Relaxed structures from a DFT study of these cases:
- a regular Si-Si bond with added S near the interface of SiO2 on Si(001) (model 3)
- a regular Si-Si bond near the interface of SiO2 on Si(001) (model 3)

They can include metastable forms and reference structures, such as a clean host or a free molecule. Learned potentials proposed many of the starting structures, and made any amorphous part.

A periodic cell (H6O69SSi133, charge +1, net moment 1 μB), relaxed in r2SCAN:
209
Lattice="10.8886 0 0 0 10.8886 0 0.5359 0.1607 30.0152" pbc="T T T"
O 2.798 8.178 0.138
O 8.326 2.685 0.231
Si 4.378 4.089 0.625
Si 1.641 7.088 0.571
Si 3.916 9.304 0.592
Si 1.258 1.276 0.696
Si 7.428 7.353 0.707
Si 9.113 9.076 0.681
Si 7.242 1.558 0.751
Si 9.441 3.76 0.797
Si 2.796 5.396 1.829
Si 2.811 0.018 1.936
Si 8.304 5.5 1.918
Si 0.06 8.189 1.93
Si 5.563 8.185 1.9
Si 5.659 2.748 2.04
Si 8.288 10.814 2.06
Si 0.048 2.62 2.163
Si 4.204 6.745 3.213
Si 4.211 1.355 3.292
Si 1.477 4.079 3.305
Si 9.691 6.762 3.329
Si 1.437 9.542 3.29
Si 6.974 4.142 3.35
Si 6.824 9.536 3.364
Si 9.622 1.243 3.462
Si 2.828 8.125 4.593
Si 2.838 2.706 4.661
Si 8.274 2.705 4.715
Si 0.133 5.41 4.71
Si 5.537 5.441 4.669
Si 8.251 8.125 4.65
Si 5.51 10.893 4.729
Si 0.127 10.812 4.768
Si 1.482 1.335 6.038
Si 4.198 4.065 6.017
Si 1.496 6.791 6.018
Si 6.897 6.775 6.032
Si 4.149 9.478 6.015
Si 9.613 9.455 6.04
Si 6.899 1.354 6.058
Si 9.655 4.035 6.054
Si 5.542 2.714 7.403
Si 10.999 2.663 7.419
Si 2.841 5.421 7.388
Si 8.254 5.385 7.386
Si 5.521 8.129 7.39
Si 10.986 8.112 7.389
Si 2.808 10.838 7.398
Si 8.271 10.844 7.389
Si 4.179 1.332 8.709
Si 1.486 4.039 8.723
Si 9.619 6.743 8.716
Si 6.902 9.479 8.72
Si 9.632 1.288 8.772
Si 6.914 4.032 8.781
Si 4.177 6.772 8.78
Si 1.43 9.487 8.753
Si 10.976 5.372 10.049
Si 5.544 10.866 10.039
Si 8.257 2.624 10.143
Si 2.84 2.682 10.091
Si 5.554 5.404 10.136
Si 2.772 8.132 10.129
Si 8.25 8.092 10.074
Si 10.983 10.823 10.166
Si 9.668 4.002 11.421
Si 1.385 6.718 11.442
Si 4.175 9.557 11.383
Si 1.501 1.331 11.464
Si 6.859 1.251 11.492
Si 4.2 4.017 11.47
Si 6.924 6.755 11.489
Si 9.584 9.417 11.463
Si 5.5 8.2 12.722
Si 11.04 2.694 12.815
Si 8.306 5.312 12.795
Si 2.787 5.378 12.764
Si 10.862 7.998 12.841
Si 8.172 10.702 12.835
Si 2.91 10.916 12.831
Si 5.53 2.641 12.87
Si 1.498 9.418 13.922
Si 9.555 1.298 13.983
Si 4.135 6.825 13.997
Si 6.937 3.989 14.172
Si 1.515 4.06 14.225
Si 9.508 6.622 14.323
Si 6.794 9.375 14.29
Si 4.214 1.378 14.366
Si 10.972 10.767 15.122
Si 5.781 5.74 15.248
Si 2.78 8.159 15.403
Si 8.375 2.612 15.503
Si 7.496 7.375 15.459
Si 11.052 5.377 15.644
Si 3.096 3.043 15.725
Si 5.593 10.876 15.711
S 9.962 9.118 15.976
O 0.955 0.732 16.179
Si 10.097 3.574 16.794
Si 4.292 4.815 16.814
Si 3.975 9.565 16.814
Si 1.736 6.674 16.891
Si 7.25 1.208 17.013
O 2.346 2.569 17.145
Si 0.84 1.938 17.257
O 3.035 5.748 17.331
H 3.022 10.461 17.526
O 8.303 0.158 17.748
Si 7.347 7.774 17.775
Si 8.864 9.516 17.76
H 9.61 3.934 18.141
O 5.075 4.301 18.139
O 6.736 2.251 18.16
O 1.12 7.392 18.233
Si 5.311 8.655 18.467
O 0.487 1.209 18.649
Si 6.338 3.64 18.899
O 9.997 9.148 18.88
O 7.575 4.707 18.966
O 9.781 6.451 19.18
Si 10.784 7.742 19.238
O 5.678 10.06 19.246
Si 8.165 6.193 19.345
O 4.721 7.615 19.591
Si 11.051 1.23 20.228
O 5.868 3.27 20.387
O 9.452 1.122 20.53
O 0.444 8.107 20.719
O 0.717 2.642 20.754
Si 5.657 10.479 20.809
O 7.92 6.422 20.935
O 0.86 10.809 20.908
O 4.775 0.913 21
O 3.309 3.06 21.032
Si 4.596 7.725 21.209
O 7.18 10.749 21.242
Si 4.784 2.496 21.304
O 1.626 5.025 21.47
Si 8.687 0.215 21.646
Si 1.837 3.405 21.622
O 3.085 7.33 21.604
O 4.989 9.245 21.633
Si 11.118 9.474 21.591
O 9.526 9.727 21.812
O 5.575 6.689 21.959
Si 7.072 6.197 22.295
Si 2.376 6.116 22.4
O 5.262 2.715 22.831
O 7.109 4.642 22.759
O 8.664 1.028 23.034
O 0.92 9.237 23.028
O 1.617 2.86 23.122
O 3.54 5.279 23.161
O 1.407 6.702 23.543
O 7.635 7.102 23.508
Si 6.284 3.61 23.703
H 2.102 3.256 23.854
Si 0.71 8.044 24.1
O 10.045 7.71 24.268
Si 8.085 1.231 24.517
O 7.23 2.607 24.546
Si 3.961 5.16 24.705
O 5.425 4.49 24.759
Si 8.606 7.266 24.786
O 7.188 10.818 24.928
O 2.816 4.186 25.329
O 3.998 6.611 25.4
O 9.346 1.407 25.515
O 1.308 8.489 25.519
O 8.697 5.833 25.556
O 5.511 8.797 25.717
O 8.064 8.433 25.778
H 2.771 10.556 25.784
Si 6.925 9.572 25.94
O 0.766 2.686 26.124
Si 4.584 7.683 26.46
Si 2.171 9.431 26.508
Si 10.174 2.226 26.624
Si 2.037 3.558 26.595
O 9.371 3.597 26.974
Si 8.955 5.166 27.005
O 3.346 8.481 27.135
O 3.082 2.594 27.358
O 5.241 4.152 27.443
O 6.932 10.2 27.437
O 1.616 4.787 27.547
O 5.438 6.832 27.558
O 5.352 1.447 27.73
O 10.152 6.02 27.721
O 1.198 10.017 27.666
O 10.373 1.197 27.872
O 7.593 5.286 27.862
Si 4.534 2.806 28.019
Si 6.012 5.423 28.112
Si 6.13 0.236 28.48
Si 0.572 5.514 28.532
Si 11.012 10.778 28.593
O 9.892 9.718 29.126
O 1.372 6.717 29.258
H 7.67 7.279 29.292
O 5.076 10.19 29.283
O 7.187 0.931 29.478
O 4.379 3.082 29.614
O 10.938 4.421 29.599
H 2.299 2.312 29.653
O 5.747 5.336 29.722
O 0.821 0.338 29.984

A periodic cell (H6O69SSi133, charge +2), relaxed in r2SCAN:
209
Lattice="10.8886 0 0 0 10.8886 0 0.5359 0.1607 30.0152" pbc="T T T"
O 2.795 8.179 0.139
O 8.329 2.683 0.232
Si 4.376 4.087 0.607
Si 1.638 7.088 0.554
Si 3.917 9.305 0.578
Si 1.253 1.272 0.676
Si 7.241 1.556 0.735
Si 7.424 7.348 0.691
Si 9.108 9.074 0.662
Si 9.445 3.76 0.785
Si 2.796 5.396 1.825
Si 2.808 0.019 1.929
Si 8.3 5.5 1.913
Si 0.055 8.191 1.924
Si 5.563 8.182 1.893
Si 5.655 2.746 2.034
Si 8.289 10.812 2.056
Si 0.055 2.619 2.155
Si 4.201 6.746 3.201
Si 4.21 1.353 3.282
Si 1.477 4.08 3.296
Si 6.97 4.141 3.338
Si 9.689 6.762 3.32
Si 1.435 9.543 3.277
Si 9.622 1.246 3.447
Si 6.823 9.534 3.355
Si 2.827 8.127 4.592
Si 2.838 2.706 4.659
Si 8.272 2.706 4.713
Si 0.131 5.411 4.707
Si 5.535 5.444 4.667
Si 8.251 8.125 4.651
Si 5.509 10.893 4.726
Si 0.125 10.811 4.764
Si 1.48 1.334 6.031
Si 9.655 4.036 6.048
Si 4.198 4.066 6.01
Si 1.495 6.79 6.011
Si 6.896 6.775 6.026
Si 4.149 9.479 6.009
Si 9.612 9.456 6.035
Si 6.899 1.353 6.051
Si 5.542 2.715 7.404
Si 10.998 2.663 7.421
Si 2.84 5.422 7.39
Si 8.254 5.386 7.389
Si 5.52 8.129 7.392
Si 10.988 8.113 7.392
Si 2.808 10.838 7.401
Si 8.27 10.845 7.393
Si 4.179 1.334 8.706
Si 1.486 4.039 8.721
Si 9.618 6.745 8.714
Si 6.901 9.479 8.719
Si 9.633 1.288 8.771
Si 6.915 4.032 8.779
Si 4.177 6.772 8.778
Si 1.43 9.488 8.752
Si 5.542 10.866 10.046
Si 2.842 2.684 10.098
Si 5.554 5.404 10.143
Si 10.977 5.373 10.055
Si 2.773 8.132 10.137
Si 8.249 8.092 10.08
Si 8.258 2.626 10.151
Si 10.983 10.822 10.175
Si 9.668 4.005 11.423
Si 1.386 6.72 11.444
Si 4.175 9.557 11.387
Si 1.502 1.332 11.465
Si 6.859 1.254 11.494
Si 4.201 4.019 11.475
Si 6.925 6.755 11.493
Si 9.583 9.416 11.466
Si 5.501 8.201 12.736
Si 11.043 2.696 12.826
Si 8.309 5.314 12.807
Si 2.787 5.379 12.776
Si 8.172 10.702 12.845
Si 2.909 10.918 12.843
Si 5.531 2.642 12.882
Si 10.862 7.999 12.853
Si 1.502 9.413 13.927
Si 9.554 1.302 13.984
Si 4.135 6.825 14.006
Si 6.941 3.988 14.18
Si 1.515 4.061 14.234
Si 9.512 6.624 14.335
Si 6.796 9.379 14.299
Si 4.215 1.378 14.373
Si 10.971 10.766 15.128
Si 5.783 5.74 15.257
Si 2.782 8.161 15.416
Si 8.382 2.611 15.517
Si 7.497 7.378 15.473
Si 3.1 3.046 15.74
Si 11.054 5.375 15.661
Si 5.593 10.878 15.722
S 9.953 9.126 15.978
O 0.959 0.747 16.165
Si 10.1 3.574 16.811
Si 4.296 4.818 16.83
Si 3.975 9.57 16.824
Si 1.738 6.677 16.906
Si 7.25 1.21 17.027
O 2.349 2.568 17.153
Si 0.844 1.934 17.268
O 3.037 5.751 17.337
H 3.017 10.469 17.526
O 8.303 0.16 17.756
Si 7.349 7.774 17.787
Si 8.863 9.518 17.776
O 6.734 2.257 18.163
H 9.609 3.934 18.155
O 5.081 4.306 18.15
O 1.121 7.398 18.24
Si 5.31 8.658 18.478
O 0.489 1.187 18.646
Si 6.342 3.643 18.913
O 10.002 9.15 18.884
O 7.581 4.708 18.968
O 9.785 6.454 19.18
O 5.679 10.065 19.247
Si 10.787 7.744 19.25
Si 8.171 6.19 19.356
O 4.717 7.616 19.592
Si 11.057 1.225 20.23
O 5.874 3.27 20.397
O 9.458 1.119 20.529
O 0.727 2.644 20.731
O 0.445 8.109 20.728
Si 5.661 10.48 20.816
O 7.925 6.422 20.941
O 0.867 10.808 20.915
O 4.779 0.914 21.003
O 3.315 3.063 21.032
Si 4.595 7.725 21.214
O 7.187 10.746 21.238
Si 4.786 2.496 21.312
O 1.627 5.027 21.461
Si 8.691 0.218 21.648
Si 1.838 3.407 21.612
O 3.083 7.332 21.605
O 4.994 9.244 21.634
Si 11.124 9.477 21.604
O 9.532 9.732 21.822
O 5.576 6.685 21.954
Si 7.071 6.196 22.299
Si 2.376 6.115 22.397
O 5.264 2.714 22.839
O 7.111 4.641 22.762
O 8.661 1.038 23.031
O 0.926 9.234 23.039
O 1.606 2.86 23.11
O 3.541 5.277 23.155
O 1.409 6.696 23.545
O 7.629 7.106 23.51
Si 6.286 3.611 23.708
H 2.088 3.254 23.844
Si 0.71 8.036 24.104
O 10.045 7.702 24.267
Si 8.083 1.232 24.514
O 7.23 2.61 24.555
Si 3.961 5.16 24.698
O 5.426 4.494 24.761
Si 8.605 7.264 24.783
O 7.188 10.816 24.922
O 2.816 4.184 25.323
O 3.994 6.61 25.398
O 9.342 1.401 25.517
O 1.301 8.476 25.529
O 8.691 5.829 25.553
O 5.512 8.795 25.709
O 8.066 8.43 25.778
H 2.761 10.551 25.771
Si 6.927 9.569 25.929
O 0.763 2.685 26.116
Si 4.584 7.684 26.451
Si 2.17 9.426 26.502
Si 10.172 2.225 26.617
Si 2.035 3.557 26.583
O 9.372 3.595 26.977
Si 8.95 5.163 26.999
O 3.351 8.485 27.134
O 3.075 2.592 27.355
O 5.236 4.152 27.441
O 6.932 10.197 27.43
O 1.614 4.784 27.541
O 5.438 6.835 27.554
O 5.351 1.448 27.725
O 10.145 6.019 27.72
O 1.206 10.015 27.671
O 10.377 1.201 27.873
O 7.592 5.281 27.864
Si 4.529 2.805 28.008
Si 6.01 5.424 28.101
Si 6.13 0.236 28.464
Si 0.57 5.515 28.516
Si 11.012 10.777 28.582
O 9.888 9.716 29.115
O 1.37 6.719 29.248
H 7.662 7.272 29.278
O 5.077 10.194 29.279
O 7.186 0.928 29.47
H 2.291 2.301 29.628
O 4.373 3.077 29.608
O 10.944 4.429 29.6
O 5.745 5.337 29.716
O 0.808 0.329 29.989

A periodic cell (H6O69SSi133), relaxed in HSE06:
209
Lattice="10.8886 0 0 0 10.8886 0 0.5359 0.1607 30.0152" pbc="T T T"
O 2.806 8.167 0.169
O 8.317 2.686 0.264
Si 1.653 7.079 0.618
Si 3.919 9.294 0.635
Si 1.268 1.268 0.736
Si 4.385 4.095 0.659
Si 9.128 9.077 0.73
Si 7.24 1.555 0.791
Si 9.432 3.754 0.839
Si 7.442 7.356 0.763
Si 2.807 5.395 1.859
Si 5.566 8.183 1.932
Si 8.309 5.494 1.954
Si 0.07 8.178 1.958
Si 2.809 10.89 1.969
Si 5.657 2.744 2.062
Si 8.287 10.815 2.085
Si 0.043 2.61 2.185
Si 4.211 6.739 3.248
Si 4.21 1.349 3.318
Si 1.48 4.069 3.325
Si 1.438 9.531 3.328
Si 6.974 4.135 3.381
Si 9.697 6.755 3.358
Si 6.827 9.534 3.392
Si 9.623 1.234 3.496
Si 2.831 8.116 4.608
Si 2.839 2.7 4.672
Si 8.275 2.696 4.726
Si 0.139 5.401 4.722
Si 5.539 5.431 4.686
Si 8.253 8.12 4.66
Si 5.511 10.889 4.744
Si 0.129 10.807 4.784
Si 4.197 4.058 6.033
Si 1.499 6.782 6.033
Si 6.899 6.769 6.044
Si 4.15 9.472 6.029
Si 1.483 1.331 6.054
Si 6.899 1.35 6.073
Si 9.656 4.027 6.065
Si 9.612 9.447 6.053
Si 5.541 2.708 7.402
Si 10.998 2.658 7.418
Si 2.842 5.414 7.389
Si 8.255 5.379 7.382
Si 5.523 8.123 7.389
Si 10.984 8.104 7.386
Si 2.808 10.832 7.396
Si 8.272 10.837 7.386
Si 4.179 1.325 8.708
Si 1.484 4.034 8.723
Si 9.618 6.736 8.714
Si 1.428 9.48 8.749
Si 6.902 9.474 8.72
Si 9.631 1.281 8.769
Si 6.914 4.026 8.779
Si 4.177 6.766 8.78
Si 10.974 5.368 10.034
Si 5.544 10.86 10.024
Si 8.254 2.615 10.126
Si 2.837 2.673 10.075
Si 5.555 5.399 10.12
Si 2.768 8.126 10.113
Si 8.251 8.086 10.061
Si 10.982 10.816 10.148
Si 1.5 1.322 11.448
Si 4.199 4.01 11.45
Si 9.664 3.995 11.399
Si 1.38 6.716 11.428
Si 9.586 9.412 11.449
Si 4.173 9.551 11.366
Si 6.86 1.241 11.478
Si 6.923 6.751 11.475
Si 2.785 5.372 12.729
Si 5.497 8.195 12.693
Si 5.525 2.631 12.838
Si 11.036 2.686 12.78
Si 8.303 5.304 12.763
Si 10.862 7.998 12.824
Si 8.174 10.692 12.813
Si 2.908 10.906 12.805
Si 1.496 9.419 13.916
Si 9.558 1.293 13.957
Si 4.128 6.821 13.962
Si 6.929 3.981 14.131
Si 1.51 4.052 14.18
Si 4.21 1.368 14.334
Si 9.498 6.617 14.288
Si 6.79 9.364 14.263
Si 10.959 10.758 15.108
Si 5.772 5.729 15.199
Si 7.483 7.36 15.42
Si 2.789 8.152 15.38
Si 8.365 2.611 15.455
Si 11.051 5.374 15.585
Si 3.079 3.027 15.675
Si 5.592 10.868 15.677
S 9.898 9.098 15.885
O 0.885 0.668 16.246
Si 10.085 3.583 16.73
Si 4.282 4.796 16.754
Si 1.734 6.654 16.84
Si 3.986 9.558 16.797
Si 7.25 1.203 16.968
O 2.322 2.545 17.087
Si 0.811 1.947 17.232
O 3.028 5.725 17.283
H 3.033 10.458 17.501
O 8.298 0.142 17.695
Si 7.338 7.757 17.74
Si 8.852 9.499 17.69
O 6.747 2.243 18.125
H 9.598 3.96 18.072
O 5.079 4.282 18.073
O 1.103 7.356 18.184
Si 5.319 8.651 18.455
O 0.456 1.315 18.668
O 10.001 9.135 18.793
Si 6.329 3.629 18.85
O 7.561 4.7 18.945
O 9.764 6.452 19.166
Si 10.775 7.735 19.178
O 5.706 10.045 19.243
Si 8.15 6.185 19.323
O 4.738 7.621 19.595
Si 11.016 1.275 20.236
O 5.83 3.265 20.331
O 9.419 1.16 20.549
O 0.442 8.127 20.65
O 0.681 2.661 20.819
Si 5.64 10.491 20.793
O 4.736 0.915 20.944
O 7.903 6.399 20.915
O 0.819 10.83 20.868
O 3.283 3.065 21.026
Si 4.602 7.739 21.208
Si 4.76 2.494 21.259
O 7.141 10.802 21.269
O 1.619 5.031 21.509
Si 11.084 9.482 21.523
Si 8.666 0.218 21.64
O 3.097 7.323 21.595
O 4.967 9.267 21.624
Si 1.828 3.413 21.653
O 9.486 9.713 21.719
O 5.594 6.736 21.983
Si 7.08 6.2 22.291
Si 2.378 6.134 22.414
O 5.26 2.699 22.779
O 7.075 4.647 22.754
O 0.869 9.257 22.967
O 8.699 0.957 23.065
O 1.646 2.861 23.152
O 3.532 5.303 23.188
O 1.404 6.75 23.532
O 7.691 7.078 23.499
Si 6.263 3.587 23.674
H 2.103 3.277 23.887
Si 0.71 8.097 24.076
O 10.06 7.753 24.314
Si 8.088 1.215 24.525
O 7.225 2.583 24.489
O 5.391 4.424 24.75
Si 3.955 5.148 24.726
Si 8.623 7.272 24.801
O 7.183 10.82 24.962
O 2.786 4.205 25.349
O 4.037 6.59 25.425
O 9.336 1.432 25.525
O 1.358 8.588 25.45
O 8.732 5.849 25.578
O 8.041 8.431 25.776
O 5.5 8.798 25.756
H 2.837 10.604 25.877
Si 6.914 9.574 25.972
O 0.767 2.682 26.161
Si 4.583 7.673 26.493
Si 2.187 9.458 26.524
Si 10.168 2.227 26.647
Si 2.035 3.561 26.627
O 9.372 3.604 26.986
Si 8.971 5.176 27.029
O 3.323 8.456 27.137
O 3.104 2.609 27.363
O 5.272 4.147 27.463
O 6.92 10.203 27.464
O 1.612 4.775 27.588
O 5.431 6.827 27.592
O 10.169 6.014 27.749
O 1.172 10.006 27.656
O 5.35 1.444 27.773
O 10.357 1.179 27.874
O 7.601 5.311 27.864
Si 4.547 2.815 28.048
Si 6.024 5.423 28.144
Si 6.128 0.234 28.525
Si 0.576 5.504 28.581
Si 11.01 10.771 28.611
O 9.905 9.716 29.168
O 1.383 6.695 29.305
H 7.691 7.276 29.348
O 5.081 10.184 29.323
O 7.187 0.928 29.51
O 4.375 3.108 29.629
O 10.923 4.414 29.632
H 2.343 2.313 29.719
O 5.767 5.328 29.746
O 0.85 0.351 29.969

A periodic cell (H6O69Si133), relaxed in r2SCAN:
208
Lattice="10.8886 0 0 0 10.8886 0 0.5359 0.1607 30.0152" pbc="T T T"
O 8.306 2.663 0.239
O 2.784 8.155 0.156
Si 1.63 7.065 0.609
Si 3.899 9.282 0.623
Si 1.248 1.251 0.734
Si 4.353 4.072 0.654
Si 7.413 7.337 0.737
Si 9.097 9.06 0.708
Si 7.221 1.539 0.777
Si 9.423 3.735 0.814
Si 2.773 5.37 1.853
Si 8.287 5.473 1.93
Si 0.04 8.163 1.945
Si 5.542 8.161 1.921
Si 2.791 10.874 1.969
Si 5.634 2.724 2.054
Si 8.259 10.793 2.076
Si 10.905 2.59 2.182
Si 4.183 6.715 3.243
Si 4.19 1.329 3.32
Si 1.451 4.045 3.327
Si 1.407 9.51 3.327
Si 6.951 4.115 3.373
Si 9.668 6.735 3.351
Si 6.8 9.51 3.39
Si 9.594 1.209 3.493
Si 2.799 8.088 4.611
Si 2.81 2.674 4.678
Si 8.243 2.67 4.728
Si 0.105 5.376 4.724
Si 5.51 5.404 4.688
Si 8.223 8.094 4.665
Si 5.483 10.86 4.749
Si 0.09 10.777 4.794
Si 4.167 4.029 6.046
Si 1.467 6.75 6.044
Si 4.118 9.443 6.035
Si 1.45 1.301 6.061
Si 6.868 1.322 6.084
Si 9.625 3.998 6.071
Si 6.868 6.743 6.053
Si 9.572 9.416 6.078
Si 10.963 2.625 7.43
Si 5.504 2.671 7.423
Si 8.223 5.347 7.393
Si 2.805 5.376 7.411
Si 5.486 8.091 7.402
Si 10.95 8.064 7.408
Si 2.771 10.798 7.407
Si 8.222 10.805 7.417
Si 4.136 1.286 8.733
Si 9.588 6.686 8.743
Si 9.597 1.249 8.79
Si 1.447 3.99 8.753
Si 6.884 3.995 8.793
Si 4.143 6.734 8.799
Si 1.394 9.445 8.768
Si 6.839 9.445 8.761
Si 2.792 2.62 10.114
Si 8.218 2.583 10.148
Si 10.936 5.306 10.084
Si 5.525 5.365 10.139
Si 2.728 8.087 10.137
Si 8.218 8.053 10.072
Si 5.455 10.813 10.088
Si 10.949 10.78 10.172
Si 6.812 1.213 11.486
Si 1.456 1.265 11.509
Si 9.633 3.923 11.468
Si 4.164 3.972 11.463
Si 1.35 6.674 11.455
Si 6.896 6.727 11.491
Si 9.549 9.375 11.467
Si 4.062 9.514 11.461
Si 5.465 8.166 12.716
Si 2.761 5.33 12.753
Si 8.279 5.284 12.79
Si 10.828 7.957 12.843
Si 8.13 10.667 12.81
Si 5.48 2.591 12.854
Si 10.988 2.583 12.874
Si 2.749 10.822 12.961
Si 4.119 6.778 13.982
Si 9.519 1.144 14.069
Si 6.898 3.954 14.13
Si 1.292 9.33 14.146
Si 1.493 4 14.204
Si 9.512 6.589 14.313
Si 6.763 9.359 14.27
Si 4.181 1.306 14.353
Si 5.788 5.709 15.214
Si 8.335 2.605 15.446
Si 7.505 7.362 15.405
Si 2.801 8.093 15.425
Si 10.61 10.478 15.465
Si 11.063 5.341 15.627
Si 3.075 2.961 15.672
Si 5.599 10.868 15.723
O 0.771 0.543 16.302
Si 10.071 3.541 16.731
Si 4.327 4.706 16.748
Si 4.011 9.516 16.826
Si 1.815 6.56 16.872
Si 7.297 1.226 17.009
O 2.3 2.441 17.059
Si 0.776 1.878 17.213
O 3.072 5.602 17.319
Si 9.166 9.636 17.318
O 8.419 0.189 17.645
Si 7.545 7.926 17.648
H 3.051 10.383 17.566
H 9.602 3.893 18.089
O 5.125 4.18 18.055
O 6.873 2.236 18.227
O 1.265 7.263 18.241
Si 5.495 8.733 18.424
O 10.285 9.148 18.428
O 0.425 1.334 18.683
Si 6.42 3.661 18.858
O 7.592 4.805 18.857
O 9.833 6.52 19.124
Si 10.882 7.774 19.089
O 5.783 10.163 19.197
Si 8.21 6.281 19.255
O 5.016 7.66 19.585
Si 11.009 1.388 20.25
O 5.929 3.374 20.362
O 9.411 1.327 20.58
O 0.444 8.244 20.575
Si 5.638 10.627 20.738
O 4.701 1.036 20.849
O 0.726 2.783 20.755
O 7.931 6.448 20.854
O 0.786 10.942 20.911
O 3.339 3.231 20.964
Si 4.793 2.606 21.223
Si 4.726 7.824 21.18
O 7.097 0.129 21.283
O 1.649 5.148 21.477
O 3.208 7.372 21.492
Si 11.021 9.565 21.47
O 9.405 9.775 21.531
Si 8.649 0.323 21.607
Si 1.873 3.53 21.597
O 4.983 9.386 21.561
O 5.694 6.883 22.061
Si 7.172 6.268 22.271
Si 2.462 6.232 22.36
O 7.11 4.715 22.746
O 5.271 2.762 22.759
O 0.707 9.329 22.95
O 8.769 0.925 23.094
O 1.696 2.938 23.084
O 3.584 5.369 23.157
O 7.897 7.121 23.437
O 1.513 6.894 23.472
Si 6.294 3.64 23.652
H 2.152 3.335 23.833
Si 0.769 8.185 24.08
O 7.257 2.61 24.442
Si 8.093 1.222 24.52
O 10.2 7.71 24.53
O 5.422 4.466 24.742
Si 3.973 5.174 24.705
Si 8.694 7.282 24.831
O 7.154 10.843 24.946
O 2.801 4.21 25.305
O 1.538 8.775 25.348
O 4.015 6.598 25.444
O 9.313 1.418 25.56
O 8.677 5.845 25.597
O 5.502 8.79 25.729
O 8.057 8.458 25.751
Si 6.91 9.583 25.949
O 0.759 2.687 26.114
H 2.967 10.727 26.087
Si 4.592 7.678 26.499
Si 10.175 2.228 26.649
Si 2.029 3.57 26.58
Si 2.267 9.532 26.568
O 9.379 3.603 26.995
Si 8.951 5.169 27.043
O 3.352 8.468 27.175
O 3.083 2.612 27.334
O 6.908 10.194 27.449
O 5.245 4.15 27.452
O 1.593 4.787 27.537
O 5.457 6.832 27.588
O 5.331 1.437 27.747
O 1.161 9.978 27.664
O 10.146 6.024 27.754
O 10.392 1.194 27.887
O 7.591 5.269 27.9
Si 4.525 2.808 28.028
Si 6.01 5.414 28.148
Si 6.106 0.225 28.506
Si 0.564 5.495 28.559
Si 11.004 10.76 28.614
O 9.874 9.716 29.147
O 1.373 6.685 29.286
H 7.651 7.271 29.32
O 5.054 10.176 29.305
O 7.169 0.918 29.491
O 4.354 3.084 29.614
O 10.925 4.386 29.605
H 2.297 2.292 29.697
O 5.729 5.32 29.749
O 0.836 0.309 29.99
